Relaxed surfaces of SiGeHf2As2 (P-4m2)

Miller indices refer to the conventional cell with roughly a = 3.6 Å, c = 8.3 Å. A slab's termination, or an adsorbate's site, needn't be the most stable one. Unless it was free, the lattice is the bulk crystal's, which may come from another functional.

A (001) slab (4 As, 2 Ge, 4 Hf and 2 Si atoms), relaxed in RPBE:
12
Lattice="3.6617 0 0 0 3.6617 0 0 0 29.7875" pbc="T T F"
As 0 1.831 7.614
Hf 1.831 0 8.506
Si 0 0 10.726
Ge 1.831 1.831 10.734
Hf 0 1.831 12.934
As 1.831 0 13.914
As 0 1.831 15.874
Hf 1.831 0 16.853
Si 0 0 19.061
Ge 1.831 1.831 19.053
Hf 0 1.831 21.282
As 1.831 0 22.173

A (001) slab with H added as an adsorbate (16 As, 8 Ge, 1 H, 16 Hf and 8 Si atoms), relaxed in RPBE with the first 24 atoms held:
49
Lattice="7.3234 0 0 0 7.3234 0 0 0 29.7875" pbc="T T F"
As 0 1.831 6.364
As 3.662 1.831 6.364
As 0 5.493 6.364
As 3.662 5.493 6.364
Hf 1.831 0 7.256
Hf 5.493 0 7.256
Hf 1.831 3.662 7.256
Hf 5.493 3.662 7.256
Si 0 0 9.476
Si 3.662 0 9.476
Ge 1.831 1.831 9.484
Ge 5.493 1.831 9.484
Si 0 3.662 9.476
Si 3.662 3.662 9.476
Ge 1.831 5.493 9.484
Ge 5.493 5.493 9.484
Hf 0 1.831 11.684
Hf 3.662 1.831 11.684
Hf 0 5.493 11.684
Hf 3.662 5.493 11.684
As 1.831 0 12.664
As 5.493 0 12.664
As 1.831 3.662 12.664
As 5.493 3.662 12.664
As 0.001 1.831 14.605
As 3.661 1.831 14.605
As 0.001 5.492 14.605
As 3.661 5.492 14.605
Hf 1.831 0 15.604
Hf 5.493 0 15.606
Hf 1.831 3.662 15.61
Hf 5.493 3.662 15.596
Si 0.007 0 17.818
Si 3.655 0 17.818
Ge 1.831 1.821 17.817
Ge 5.493 1.837 17.795
Si 3.667 3.662 17.804
Si 7.318 3.662 17.804
Ge 1.831 5.502 17.817
Ge 5.493 5.487 17.795
Hf 3.685 1.853 20.037
Hf 7.3 1.853 20.037
Hf 3.685 5.47 20.037
Hf 7.3 5.47 20.037
As 5.493 0 20.915
As 1.831 3.662 20.91
As 5.493 3.662 20.989
As 1.831 0 21.06
H 1.831 0 22.586
